Relaxed structures from a DFT study of these cases:
- RuO4 adsorbed on a full inhibitor layer of HCOOH (bound by HCOOH → CHO2* + ½ H2; 7.6 per nm²) on bare Ru(0001)
- the reaction RuO4 → RuO3* + O* at a full inhibitor layer of HCOOH (bound by HCOOH → CHO2* + ½ H2; 7.6 per nm²) on bare Ru(0001)
- the reaction [CO2]H* + RuO4 → [CO2]ORuO2(OH)* at a full inhibitor layer of HCOOH (bound by HCOOH → CHO2* + ½ H2; 7.6 per nm²) on bare Ru(0001)
- RuO4 adsorbed on a full inhibitor layer of HCOOH (bound by HCOOH → CHO2* + ½ H2; 7.6 per nm²), less one molecule per cell, on bare Ru(0001)
- the reaction RuO4 → RuO3* + O* at a full inhibitor layer of HCOOH (bound by HCOOH → CHO2* + ½ H2; 7.6 per nm²), less one molecule per cell, on bare Ru(0001)

They can include metastable forms and reference structures, such as a clean host or a free molecule. Learned potentials proposed many of the starting structures, and made any amorphous part.

A slab (C11H11O26Ru101), relaxed in r2SCAN+rVV10 with the first 50 atoms held:
149
Lattice="13.485 0 0 -6.7425 11.6784 0 0 0 25" pbc="T T F"
Ru 0 1.557 6
Ru 2.697 1.557 6
Ru 5.394 1.557 6
Ru 8.091 1.557 6
Ru 10.788 1.557 6
Ru -1.349 3.893 6
Ru 1.348 3.893 6
Ru 4.045 3.893 6
Ru 6.742 3.893 6
Ru 9.439 3.893 6
Ru -2.697 6.229 6
Ru 0 6.229 6
Ru 2.697 6.229 6
Ru 5.394 6.229 6
Ru 8.091 6.229 6
Ru -4.046 8.564 6
Ru -1.349 8.564 6
Ru 1.348 8.564 6
Ru 4.045 8.564 6
Ru 6.742 8.564 6
Ru -5.394 10.9 6
Ru -2.697 10.9 6
Ru 0 10.9 6
Ru 2.697 10.9 6
Ru 5.394 10.9 6
Ru 1.348 0.779 8.126
Ru 4.045 0.779 8.126
Ru 6.742 0.779 8.126
Ru 9.439 0.779 8.126
Ru 12.136 0.779 8.126
Ru 0 3.114 8.126
Ru 2.697 3.114 8.126
Ru 5.394 3.114 8.126
Ru 8.091 3.114 8.126
Ru 10.788 3.114 8.126
Ru -1.349 5.45 8.126
Ru 1.348 5.45 8.126
Ru 4.045 5.45 8.126
Ru 6.742 5.45 8.126
Ru 9.439 5.45 8.126
Ru -2.697 7.786 8.126
Ru 0 7.786 8.126
Ru 2.697 7.786 8.126
Ru 5.394 7.786 8.126
Ru 8.091 7.786 8.126
Ru -4.046 10.121 8.126
Ru -1.349 10.121 8.126
Ru 1.348 10.121 8.126
Ru 4.045 10.121 8.126
Ru 6.742 10.121 8.126
Ru 0.002 1.554 10.24
Ru 2.701 1.557 10.242
Ru 5.391 1.553 10.243
Ru 8.091 1.562 10.248
Ru 10.792 1.565 10.247
Ru -1.347 3.892 10.25
Ru 4.046 3.889 10.243
Ru -2.695 6.226 10.248
Ru -4.045 8.565 10.247
Ru 1.349 8.562 10.249
Ru 6.74 8.568 10.246
Ru 2.692 10.905 10.249
Ru 1.347 3.892 10.258
Ru 6.741 3.892 10.254
Ru 9.439 3.894 10.253
Ru 0.009 6.233 10.263
Ru 2.697 6.229 10.258
Ru 5.394 6.224 10.25
Ru 8.089 6.23 10.251
Ru -1.343 8.573 10.257
Ru 4.032 8.562 10.256
Ru -5.388 10.907 10.25
Ru -2.677 10.906 10.272
Ru -0.011 10.883 10.267
Ru 5.391 10.897 10.252
Ru 6.782 0.742 12.285
Ru 1.347 0.771 12.289
Ru 4.045 0.788 12.334
Ru 9.478 0.803 12.283
Ru 12.121 0.793 12.28
Ru 0.011 3.099 12.282
Ru 2.711 3.103 12.263
Ru 5.411 3.113 12.295
Ru 8.066 3.117 12.295
Ru 10.784 3.155 12.29
Ru 1.355 5.394 12.299
Ru 9.453 5.441 12.289
Ru -1.328 5.485 12.293
Ru 4.049 5.45 12.29
Ru 6.742 5.472 12.287
Ru 2.683 7.744 12.308
Ru -2.721 7.794 12.278
Ru 0 7.79 12.301
Ru 5.376 7.823 12.285
Ru 8.062 7.766 12.282
Ru -4.042 10.084 12.278
Ru 1.358 10.114 12.289
Ru 4.036 10.102 12.286
Ru 6.762 10.152 12.289
Ru -1.377 10.169 12.437
O 1.28 0.604 14.341
O 7.072 0.555 14.294
O 9.714 0.844 14.343
O 11.954 0.872 14.337
O 3.952 0.966 14.264
O 0.127 3.121 14.348
O 5.604 3.106 14.343
O 3.966 5.573 14.346
O 6.772 5.657 14.35
O 7.929 7.576 14.341
O -2.872 7.887 14.328
O -4.059 9.784 14.294
O 1.35 10.232 14.33
O 6.859 10.361 14.35
O 7.852 3.118 14.354
O 10.719 3.381 14.351
O 1.384 4.978 14.379
O 9.549 5.296 14.354
O -1.219 5.722 14.366
O 2.687 7.434 14.366
O -0.094 7.67 14.356
O 5.314 8.073 14.356
O 4.116 9.969 14.351
O -1.504 10.369 14.423
C 10.836 0.858 14.904
C 6.723 3.095 14.913
C 0.777 4.018 14.926
C 10.138 4.339 14.914
C 3.305 6.481 14.91
C 7.344 6.622 14.909
C -0.692 6.726 14.919
C -3.512 8.814 14.879
C 4.757 9.053 14.914
C -6.045 11.329 14.91
C 0.895 11.265 14.875
Ru -2.191 11.607 15.627
H 10.838 0.863 16.001
H 6.711 3.057 16.007
H 0.827 3.964 16.022
H 10.145 4.34 16.011
H 3.274 6.447 16.007
H 7.335 6.634 16.006
H -0.742 6.763 16.015
H -3.59 8.8 15.97
H 4.815 9.092 16.009
H -6.034 11.334 16.005
H 0.963 11.333 15.965
O 5.726 0.731 16.561
O -3.484 11.025 16.568

A slab (C11H11O26Ru101), relaxed in r2SCAN+rVV10 with the first 50 atoms held:
149
Lattice="13.485 0 0 -6.7425 11.6784 0 0 0 25" pbc="T T F"
Ru 0 1.557 6
Ru 2.697 1.557 6
Ru 5.394 1.557 6
Ru 8.091 1.557 6
Ru 10.788 1.557 6
Ru -1.349 3.893 6
Ru 1.348 3.893 6
Ru 4.045 3.893 6
Ru 6.742 3.893 6
Ru 9.439 3.893 6
Ru -2.697 6.229 6
Ru 0 6.229 6
Ru 2.697 6.229 6
Ru 5.394 6.229 6
Ru 8.091 6.229 6
Ru -4.046 8.564 6
Ru -1.349 8.564 6
Ru 1.348 8.564 6
Ru 4.045 8.564 6
Ru 6.742 8.564 6
Ru -5.394 10.9 6
Ru -2.697 10.9 6
Ru 0 10.9 6
Ru 2.697 10.9 6
Ru 5.394 10.9 6
Ru 1.348 0.779 8.126
Ru 4.045 0.779 8.126
Ru 6.742 0.779 8.126
Ru 9.439 0.779 8.126
Ru 12.136 0.779 8.126
Ru 0 3.114 8.126
Ru 2.697 3.114 8.126
Ru 5.394 3.114 8.126
Ru 8.091 3.114 8.126
Ru 10.788 3.114 8.126
Ru -1.349 5.45 8.126
Ru 1.348 5.45 8.126
Ru 4.045 5.45 8.126
Ru 6.742 5.45 8.126
Ru 9.439 5.45 8.126
Ru -2.697 7.786 8.126
Ru 0 7.786 8.126
Ru 2.697 7.786 8.126
Ru 5.394 7.786 8.126
Ru 8.091 7.786 8.126
Ru -4.046 10.121 8.126
Ru -1.349 10.121 8.126
Ru 1.348 10.121 8.126
Ru 4.045 10.121 8.126
Ru 6.742 10.121 8.126
Ru 0.005 1.561 10.249
Ru 5.387 1.553 10.248
Ru 8.091 1.561 10.248
Ru 10.794 1.563 10.247
Ru -1.351 3.889 10.246
Ru 4.048 3.884 10.244
Ru -2.695 6.222 10.246
Ru -0.002 6.237 10.247
Ru 5.394 6.223 10.25
Ru -4.045 8.564 10.248
Ru 1.35 8.566 10.242
Ru 6.739 8.565 10.248
Ru 2.693 10.906 10.248
Ru 2.703 1.561 10.25
Ru 1.347 3.891 10.253
Ru 6.742 3.89 10.254
Ru 9.438 3.892 10.253
Ru 2.705 6.23 10.251
Ru 8.09 6.229 10.25
Ru -1.346 8.575 10.255
Ru 4.034 8.564 10.255
Ru -5.389 10.903 10.254
Ru -2.68 10.909 10.276
Ru -0.011 10.882 10.265
Ru 5.395 10.899 10.253
Ru 1.351 5.455 12.241
Ru 6.784 0.738 12.284
Ru 1.349 0.753 12.291
Ru 4.049 0.779 12.347
Ru 9.482 0.803 12.282
Ru 12.127 0.795 12.282
Ru 0.018 3.116 12.293
Ru 2.676 3.129 12.296
Ru 5.411 3.106 12.297
Ru 8.064 3.113 12.297
Ru 10.788 3.152 12.289
Ru 4.043 5.443 12.284
Ru 9.458 5.438 12.288
Ru -1.307 5.474 12.285
Ru 6.742 5.468 12.284
Ru 2.679 7.745 12.296
Ru -2.717 7.783 12.275
Ru -0.003 7.794 12.287
Ru 5.367 7.815 12.286
Ru 8.059 7.761 12.283
Ru -4.039 10.074 12.283
Ru 1.361 10.113 12.285
Ru 4.041 10.103 12.285
Ru 6.759 10.141 12.289
Ru -1.374 10.163 12.431
O 7.077 0.545 14.296
O 9.727 0.841 14.344
O 3.991 0.881 14.275
O 11.968 0.865 14.345
O 5.606 3.085 14.341
O 10.741 3.373 14.346
O 3.888 5.522 14.349
O 6.764 5.644 14.348
O 7.918 7.563 14.343
O -0.087 7.678 14.349
O -2.856 7.846 14.325
O -4.043 9.746 14.298
O 1.367 10.229 14.326
O 1.283 0.55 14.351
O 7.855 3.114 14.355
O 0.207 3.17 14.359
O 2.458 3.193 14.353
O 9.586 5.296 14.356
O -1.056 5.65 14.357
O 2.587 7.363 14.363
O 5.264 8.03 14.364
O 4.107 9.951 14.353
O -1.473 10.311 14.426
O 6.854 10.314 14.354
C 10.847 0.854 14.908
C 1.335 3.132 14.914
C 6.724 3.077 14.912
C 10.175 4.338 14.913
C 3.223 6.421 14.912
C 7.336 6.607 14.909
C -0.604 6.687 14.912
C -3.499 8.77 14.878
C 4.722 9.02 14.919
C -6.041 11.271 14.918
C 0.914 11.261 14.873
Ru -2.153 11.539 15.637
H 10.846 0.858 16.005
H 6.71 3.026 16.006
H 1.342 3.063 16.01
H 10.198 4.343 16.01
H 3.182 6.383 16.011
H 7.326 6.616 16.007
H -0.647 6.713 16.009
H -3.581 8.747 15.969
H 4.769 9.055 16.016
H -6.02 11.268 16.014
H 0.996 11.332 15.962
O 5.754 0.66 16.586
O -3.452 10.963 16.578

A slab (C11H11O26Ru101), relaxed in r2SCAN+rVV10 with the first 50 atoms held:
149
Lattice="13.485 0 0 -6.7425 11.6784 0 0 0 25" pbc="T T F"
Ru 0 1.557 6
Ru 2.697 1.557 6
Ru 5.394 1.557 6
Ru 8.091 1.557 6
Ru 10.788 1.557 6
Ru -1.349 3.893 6
Ru 1.348 3.893 6
Ru 4.045 3.893 6
Ru 6.742 3.893 6
Ru 9.439 3.893 6
Ru -2.697 6.229 6
Ru 0 6.229 6
Ru 2.697 6.229 6
Ru 5.394 6.229 6
Ru 8.091 6.229 6
Ru -4.046 8.564 6
Ru -1.349 8.564 6
Ru 1.348 8.564 6
Ru 4.045 8.564 6
Ru 6.742 8.564 6
Ru -5.394 10.9 6
Ru -2.697 10.9 6
Ru 0 10.9 6
Ru 2.697 10.9 6
Ru 5.394 10.9 6
Ru 1.348 0.779 8.126
Ru 4.045 0.779 8.126
Ru 6.742 0.779 8.126
Ru 9.439 0.779 8.126
Ru 12.136 0.779 8.126
Ru 0 3.114 8.126
Ru 2.697 3.114 8.126
Ru 5.394 3.114 8.126
Ru 8.091 3.114 8.126
Ru 10.788 3.114 8.126
Ru -1.349 5.45 8.126
Ru 1.348 5.45 8.126
Ru 4.045 5.45 8.126
Ru 6.742 5.45 8.126
Ru 9.439 5.45 8.126
Ru -2.697 7.786 8.126
Ru 0 7.786 8.126
Ru 2.697 7.786 8.126
Ru 5.394 7.786 8.126
Ru 8.091 7.786 8.126
Ru -4.046 10.121 8.126
Ru -1.349 10.121 8.126
Ru 1.348 10.121 8.126
Ru 4.045 10.121 8.126
Ru 6.742 10.121 8.126
Ru 2.709 1.555 10.245
Ru 8.092 1.562 10.246
Ru 10.797 1.561 10.25
Ru -1.357 3.895 10.239
Ru 1.343 3.897 10.245
Ru 4.053 3.892 10.233
Ru 6.751 3.897 10.244
Ru -2.695 6.226 10.247
Ru 2.696 6.227 10.25
Ru 5.396 6.222 10.244
Ru -4.048 8.56 10.244
Ru 1.351 8.559 10.243
Ru 6.745 8.571 10.247
Ru -0.009 10.881 10.248
Ru 2.696 10.903 10.242
Ru 5.394 10.899 10.25
Ru 0.016 1.546 10.269
Ru 5.385 1.545 10.264
Ru 9.44 3.89 10.251
Ru 0.008 6.229 10.256
Ru 8.089 6.232 10.25
Ru -1.348 8.573 10.255
Ru 4.033 8.561 10.252
Ru -5.383 10.926 10.277
Ru -2.685 10.919 10.296
Ru 6.778 0.732 12.275
Ru 9.472 0.796 12.275
Ru 12.118 0.786 12.294
Ru -0.031 3.123 12.278
Ru 5.441 3.127 12.287
Ru 8.068 3.111 12.292
Ru 2.724 3.208 12.274
Ru 10.785 3.151 12.289
Ru 1.354 5.384 12.298
Ru 4.047 5.442 12.285
Ru 9.452 5.436 12.286
Ru -1.327 5.482 12.29
Ru 6.743 5.471 12.283
Ru 2.678 7.737 12.302
Ru -2.722 7.794 12.282
Ru 0.003 7.779 12.293
Ru 5.371 7.812 12.278
Ru 8.061 7.763 12.286
Ru -4.051 10.052 12.294
Ru 1.363 10.104 12.274
Ru 4.031 10.095 12.282
Ru 6.76 10.137 12.288
Ru 1.298 0.752 12.417
Ru -1.372 10.135 12.393
Ru 4.169 0.75 12.45
O 2.769 1.717 13.426
O 7.051 0.5 14.285
O 9.646 0.835 14.335
O 0.08 3.131 14.341
O 5.603 3.138 14.336
O 3.95 5.555 14.344
O 6.764 5.646 14.343
O 7.927 7.559 14.347
O -0.086 7.658 14.347
O -2.844 7.889 14.342
O 5.266 8.019 14.345
O -4.101 9.738 14.302
O 4.084 9.929 14.346
O 1.361 10.194 14.325
O -1.493 10.319 14.335
O 0.969 0.515 14.448
O 11.882 0.841 14.351
O 7.85 3.115 14.353
O 10.709 3.37 14.351
O 1.368 4.966 14.386
O 9.548 5.291 14.352
O -1.225 5.718 14.361
O 2.662 7.41 14.359
O 6.775 10.172 14.354
C 10.762 0.837 14.908
C 6.723 3.146 14.911
C 0.756 4.004 14.924
C 10.132 4.332 14.913
C 3.279 6.457 14.904
C 7.337 6.607 14.908
C -0.692 6.72 14.911
C -3.467 8.832 14.89
C 4.709 8.998 14.905
C 0.884 11.206 14.873
C -6.255 11.171 14.967
Ru 4.712 0.211 15.208
O 3.142 0.046 15.753
H 10.753 0.837 16.005
H 6.709 3.163 16.004
H 0.825 3.927 16.017
H 10.139 4.334 16.01
H 3.24 6.419 16.001
H 7.322 6.612 16.005
H -0.742 6.759 16.007
H -3.472 8.861 15.986
H 4.748 9.021 16.002
H 0.924 11.272 15.964
H -6.282 11.139 16.063
O 5.748 0.937 16.352

A slab (C11H11O26Ru101), relaxed in r2SCAN+rVV10 with the first 50 atoms held:
149
Lattice="13.485 0 0 -6.7425 11.6784 0 0 0 25" pbc="T T F"
Ru 0 1.557 6
Ru 2.697 1.557 6
Ru 5.394 1.557 6
Ru 8.091 1.557 6
Ru 10.788 1.557 6
Ru -1.349 3.893 6
Ru 1.348 3.893 6
Ru 4.045 3.893 6
Ru 6.742 3.893 6
Ru 9.439 3.893 6
Ru -2.697 6.229 6
Ru 0 6.229 6
Ru 2.697 6.229 6
Ru 5.394 6.229 6
Ru 8.091 6.229 6
Ru -4.046 8.564 6
Ru -1.349 8.564 6
Ru 1.348 8.564 6
Ru 4.045 8.564 6
Ru 6.742 8.564 6
Ru -5.394 10.9 6
Ru -2.697 10.9 6
Ru 0 10.9 6
Ru 2.697 10.9 6
Ru 5.394 10.9 6
Ru 1.348 0.779 8.126
Ru 4.045 0.779 8.126
Ru 6.742 0.779 8.126
Ru 9.439 0.779 8.126
Ru 12.136 0.779 8.126
Ru 0 3.114 8.126
Ru 2.697 3.114 8.126
Ru 5.394 3.114 8.126
Ru 8.091 3.114 8.126
Ru 10.788 3.114 8.126
Ru -1.349 5.45 8.126
Ru 1.348 5.45 8.126
Ru 4.045 5.45 8.126
Ru 6.742 5.45 8.126
Ru 9.439 5.45 8.126
Ru -2.697 7.786 8.126
Ru 0 7.786 8.126
Ru 2.697 7.786 8.126
Ru 5.394 7.786 8.126
Ru 8.091 7.786 8.126
Ru -4.046 10.121 8.126
Ru -1.349 10.121 8.126
Ru 1.348 10.121 8.126
Ru 4.045 10.121 8.126
Ru 6.742 10.121 8.126
Ru 2.699 1.564 10.246
Ru 5.396 1.551 10.249
Ru -1.356 3.895 10.244
Ru 1.344 3.896 10.246
Ru 4.053 3.895 10.232
Ru 6.752 3.895 10.243
Ru 5.396 6.222 10.246
Ru -4.05 8.561 10.249
Ru 1.352 8.561 10.249
Ru 0.001 10.887 10.25
Ru 0.016 1.545 10.273
Ru 8.096 1.562 10.251
Ru 10.799 1.56 10.256
Ru 9.443 3.892 10.255
Ru -2.694 6.23 10.251
Ru 0.007 6.231 10.259
Ru 2.696 6.227 10.252
Ru 8.089 6.232 10.253
Ru -1.344 8.569 10.262
Ru 4.033 8.56 10.254
Ru 6.744 8.572 10.251
Ru -5.385 10.925 10.284
Ru -2.701 10.907 10.26
Ru 2.691 10.903 10.25
Ru 5.392 10.901 10.253
Ru 6.795 0.743 12.284
Ru 9.473 0.794 12.288
Ru 12.125 0.782 12.301
Ru -0.027 3.12 12.283
Ru 5.435 3.115 12.277
Ru 8.068 3.118 12.298
Ru 10.787 3.15 12.294
Ru 2.727 3.202 12.275
Ru 1.355 5.38 12.301
Ru 4.046 5.44 12.287
Ru 9.454 5.438 12.291
Ru -1.325 5.484 12.295
Ru 6.741 5.465 12.286
Ru 2.679 7.736 12.307
Ru -2.711 7.801 12.289
Ru 0.001 7.783 12.295
Ru 5.37 7.81 12.281
Ru 8.064 7.762 12.289
Ru -4.06 10.044 12.306
Ru 1.346 10.107 12.291
Ru 4.025 10.091 12.286
Ru 6.753 10.14 12.294
Ru -1.385 10.165 12.322
Ru 4.154 0.72 12.361
Ru 1.306 0.75 12.434
O 2.806 1.697 13.419
O -2.063 11.357 13.981
O 7.05 0.541 14.349
O 9.671 0.813 14.348
O 5.578 3.035 14.324
O 0.101 3.114 14.347
O 3.954 5.547 14.344
O 6.761 5.637 14.347
O 7.932 7.55 14.349
O 5.264 8.018 14.348
O 1.235 10.176 14.345
O 11.911 0.83 14.357
O 7.827 3.112 14.364
O 10.709 3.365 14.357
O 1.371 4.961 14.388
O 9.552 5.289 14.358
O -1.221 5.719 14.367
O 2.661 7.399 14.363
O -0.096 7.667 14.35
O -2.819 7.931 14.358
O -4.08 9.776 14.368
O 4.064 9.917 14.351
O 6.768 10.173 14.362
O 1.072 0.462 14.495
C 10.789 0.82 14.915
C 6.693 3.051 14.906
C 0.776 3.99 14.928
C 10.135 4.329 14.918
C 3.28 6.445 14.907
C 7.338 6.597 14.91
C -0.691 6.722 14.918
C -3.488 8.825 14.933
C 4.696 8.989 14.909
C 0.799 11.209 14.912
C -6.214 11.137 14.992
Ru 4.381 0.129 15.817
H 10.785 0.819 16.013
H 6.666 3.008 16.001
H 0.866 3.902 16.019
H 10.143 4.332 16.015
H 3.239 6.403 16.003
H 7.325 6.605 16.007
H -0.736 6.763 16.014
H -3.534 8.785 16.026
H 4.73 9.009 16.006
H 0.822 11.213 16.008
H -6.249 11.085 16.088
O 3.726 1.586 16.287
O -1.796 10.506 16.735

A slab (C11H11O22Ru100), relaxed in r2SCAN+rVV10 with the first 50 atoms held:
144
Lattice="13.485 0 0 -6.7425 11.6784 0 0 0 25" pbc="T T F"
Ru 0 1.557 6
Ru 2.697 1.557 6
Ru 5.394 1.557 6
Ru 8.091 1.557 6
Ru 10.788 1.557 6
Ru -1.349 3.893 6
Ru 1.348 3.893 6
Ru 4.045 3.893 6
Ru 6.742 3.893 6
Ru 9.439 3.893 6
Ru -2.697 6.229 6
Ru 0 6.229 6
Ru 2.697 6.229 6
Ru 5.394 6.229 6
Ru 8.091 6.229 6
Ru -4.046 8.564 6
Ru -1.349 8.564 6
Ru 1.348 8.564 6
Ru 4.045 8.564 6
Ru 6.742 8.564 6
Ru -5.394 10.9 6
Ru -2.697 10.9 6
Ru 0 10.9 6
Ru 2.697 10.9 6
Ru 5.394 10.9 6
Ru 1.348 0.779 8.126
Ru 4.045 0.779 8.126
Ru 6.742 0.779 8.126
Ru 9.439 0.779 8.126
Ru 12.136 0.779 8.126
Ru 0 3.114 8.126
Ru 2.697 3.114 8.126
Ru 5.394 3.114 8.126
Ru 8.091 3.114 8.126
Ru 10.788 3.114 8.126
Ru -1.349 5.45 8.126
Ru 1.348 5.45 8.126
Ru 4.045 5.45 8.126
Ru 6.742 5.45 8.126
Ru 9.439 5.45 8.126
Ru -2.697 7.786 8.126
Ru 0 7.786 8.126
Ru 2.697 7.786 8.126
Ru 5.394 7.786 8.126
Ru 8.091 7.786 8.126
Ru -4.046 10.121 8.126
Ru -1.349 10.121 8.126
Ru 1.348 10.121 8.126
Ru 4.045 10.121 8.126
Ru 6.742 10.121 8.126
Ru 2.702 1.557 10.244
Ru 1.344 3.886 10.249
Ru 4.046 3.893 10.245
Ru -1.348 8.556 10.246
Ru -2.697 10.905 10.244
Ru 0.003 1.55 10.251
Ru 5.395 1.559 10.252
Ru 8.082 1.561 10.261
Ru 10.787 1.562 10.257
Ru -1.351 3.889 10.256
Ru 6.738 3.894 10.261
Ru 9.435 3.892 10.261
Ru -2.698 6.228 10.256
Ru 0.008 6.228 10.261
Ru 2.696 6.228 10.261
Ru 5.396 6.224 10.256
Ru 8.091 6.233 10.259
Ru -4.049 8.57 10.255
Ru 1.355 8.564 10.252
Ru 4.035 8.562 10.261
Ru 6.745 8.57 10.257
Ru -5.388 10.906 10.26
Ru 0.009 10.897 10.253
Ru 2.693 10.904 10.256
Ru 5.394 10.899 10.261
Ru -1.344 10.121 12.242
Ru 6.728 0.729 12.299
Ru 1.368 0.78 12.301
Ru 4.05 0.782 12.268
Ru 9.456 0.792 12.298
Ru 12.106 0.79 12.297
Ru 0.008 3.098 12.289
Ru 2.715 3.091 12.259
Ru 5.387 3.1 12.305
Ru 8.052 3.109 12.309
Ru 10.775 3.148 12.3
Ru 1.355 5.382 12.296
Ru 4.049 5.449 12.293
Ru 9.451 5.438 12.297
Ru -1.33 5.483 12.297
Ru 6.752 5.482 12.302
Ru 2.685 7.742 12.312
Ru -2.716 7.81 12.293
Ru 0 7.782 12.29
Ru 5.383 7.823 12.292
Ru 8.08 7.78 12.297
Ru -4.003 10.13 12.295
Ru 1.34 10.121 12.298
Ru 4.04 10.101 12.292
Ru 6.776 10.154 12.303
O 6.66 0.393 14.382
O 1.333 0.638 14.37
O 9.636 0.806 14.365
O 11.887 0.846 14.358
O 0.111 3.127 14.36
O 5.542 3.069 14.368
O 7.796 3.055 14.383
O 10.699 3.363 14.366
O 1.385 4.975 14.382
O 9.554 5.293 14.366
O 3.977 5.574 14.354
O -1.223 5.729 14.376
O 6.821 5.702 14.368
O 2.698 7.435 14.375
O 7.995 7.623 14.362
O -0.08 7.668 14.361
O -2.784 8.018 14.378
O 5.339 8.083 14.368
O 4.111 9.96 14.362
O -3.731 10.054 14.383
O 1.186 10.209 14.368
O 6.942 10.371 14.378
C 10.764 0.825 14.919
C 6.665 3.055 14.932
C 0.764 4.025 14.93
C 10.131 4.33 14.926
C 3.317 6.482 14.917
C -0.675 6.721 14.924
C 7.401 6.667 14.921
C -3.256 9.033 14.942
C 4.766 9.052 14.924
C 0.567 11.139 14.932
C -5.988 11.355 14.931
H 10.767 0.827 16.016
H 6.655 3.039 16.029
H 0.809 3.981 16.028
H 10.14 4.334 16.024
H 3.287 6.448 16.015
H -0.706 6.747 16.022
H 7.39 6.677 16.019
H -3.236 9.041 16.041
H 4.826 9.095 16.019
H 0.568 11.132 16.031
H -6.003 11.37 16.028

A slab (C11H11O26Ru101, net moment 1 μB), relaxed in r2SCAN+rVV10 with the first 50 atoms held:
149
Lattice="13.485 0 0 -6.7425 11.6784 0 0 0 25" pbc="T T F"
Ru 0 1.557 6
Ru 2.697 1.557 6
Ru 5.394 1.557 6
Ru 8.091 1.557 6
Ru 10.788 1.557 6
Ru -1.349 3.893 6
Ru 1.348 3.893 6
Ru 4.045 3.893 6
Ru 6.742 3.893 6
Ru 9.439 3.893 6
Ru -2.697 6.229 6
Ru 0 6.229 6
Ru 2.697 6.229 6
Ru 5.394 6.229 6
Ru 8.091 6.229 6
Ru -4.046 8.564 6
Ru -1.349 8.564 6
Ru 1.348 8.564 6
Ru 4.045 8.564 6
Ru 6.742 8.564 6
Ru -5.394 10.9 6
Ru -2.697 10.9 6
Ru 0 10.9 6
Ru 2.697 10.9 6
Ru 5.394 10.9 6
Ru 1.348 0.779 8.126
Ru 4.045 0.779 8.126
Ru 6.742 0.779 8.126
Ru 9.439 0.779 8.126
Ru 12.136 0.779 8.126
Ru 0 3.114 8.126
Ru 2.697 3.114 8.126
Ru 5.394 3.114 8.126
Ru 8.091 3.114 8.126
Ru 10.788 3.114 8.126
Ru -1.349 5.45 8.126
Ru 1.348 5.45 8.126
Ru 4.045 5.45 8.126
Ru 6.742 5.45 8.126
Ru 9.439 5.45 8.126
Ru -2.697 7.786 8.126
Ru 0 7.786 8.126
Ru 2.697 7.786 8.126
Ru 5.394 7.786 8.126
Ru 8.091 7.786 8.126
Ru -4.046 10.121 8.126
Ru -1.349 10.121 8.126
Ru 1.348 10.121 8.126
Ru 4.045 10.121 8.126
Ru 6.742 10.121 8.126
Ru 2.699 1.566 10.244
Ru -1.356 3.895 10.244
Ru 1.343 3.896 10.246
Ru 4.053 3.896 10.232
Ru 6.752 3.896 10.244
Ru 5.396 6.222 10.246
Ru -4.05 8.559 10.248
Ru 1.352 8.561 10.249
Ru 0.015 1.544 10.273
Ru 5.396 1.553 10.252
Ru 8.096 1.561 10.251
Ru 10.798 1.56 10.257
Ru 9.443 3.892 10.255
Ru -2.694 6.23 10.252
Ru 0.007 6.231 10.259
Ru 2.696 6.227 10.252
Ru 8.089 6.232 10.254
Ru -1.344 8.568 10.264
Ru 4.033 8.56 10.255
Ru 6.745 8.572 10.252
Ru -5.386 10.925 10.284
Ru -2.703 10.908 10.258
Ru 0.002 10.888 10.251
Ru 2.692 10.903 10.251
Ru 5.392 10.901 10.254
Ru 6.794 0.741 12.286
Ru 9.472 0.793 12.289
Ru 12.124 0.782 12.302
Ru -0.028 3.119 12.284
Ru 5.436 3.116 12.279
Ru 8.068 3.117 12.298
Ru 10.786 3.149 12.294
Ru 2.727 3.203 12.274
Ru 1.354 5.379 12.3
Ru 4.047 5.44 12.287
Ru 9.454 5.437 12.292
Ru -1.326 5.483 12.295
Ru 6.742 5.467 12.287
Ru 2.679 7.736 12.308
Ru -2.712 7.802 12.29
Ru 0.002 7.781 12.296
Ru 5.371 7.81 12.282
Ru 8.065 7.762 12.291
Ru -4.057 10.045 12.301
Ru 1.347 10.107 12.291
Ru 4.026 10.091 12.287
Ru 6.753 10.139 12.295
Ru -1.386 10.161 12.308
Ru 1.306 0.749 12.433
Ru 4.152 0.716 12.352
O 2.809 1.693 13.417
O -2.076 11.406 14.023
O 9.667 0.811 14.349
O 5.578 3.033 14.33
O 0.1 3.112 14.347
O 3.956 5.546 14.344
O 6.767 5.643 14.349
O 5.266 8.018 14.349
O 1.224 10.174 14.347
O 7.041 0.54 14.352
O 11.907 0.829 14.358
O 7.827 3.113 14.365
O 10.708 3.364 14.358
O 1.374 4.957 14.388
O 9.554 5.29 14.358
O -1.221 5.717 14.368
O 2.663 7.397 14.365
O 7.94 7.555 14.351
O -0.091 7.661 14.351
O -2.807 7.945 14.361
O -4.063 9.794 14.367
O 4.064 9.915 14.352
O 6.771 10.172 14.363
O 1.07 0.463 14.495
C 10.785 0.818 14.916
C 6.695 3.052 14.909
C 0.78 3.986 14.928
C 10.136 4.329 14.919
C 3.281 6.442 14.907
C 7.346 6.603 14.911
C -0.687 6.718 14.918
C -3.462 8.851 14.934
C 4.696 8.988 14.91
C 0.782 11.204 14.914
C -6.213 11.137 14.993
Ru 4.296 0.284 15.783
H 10.782 0.817 16.014
H 6.671 3.012 16.005
H 0.873 3.896 16.018
H 10.145 4.333 16.016
H 3.238 6.398 16.003
H 7.331 6.611 16.009
H -0.73 6.755 16.014
H -3.486 8.829 16.029
H 4.729 9.008 16.007
H 0.794 11.204 16.011
H -6.249 11.086 16.089
O 3.605 1.71 16.297
O -1.883 10.705 16.774
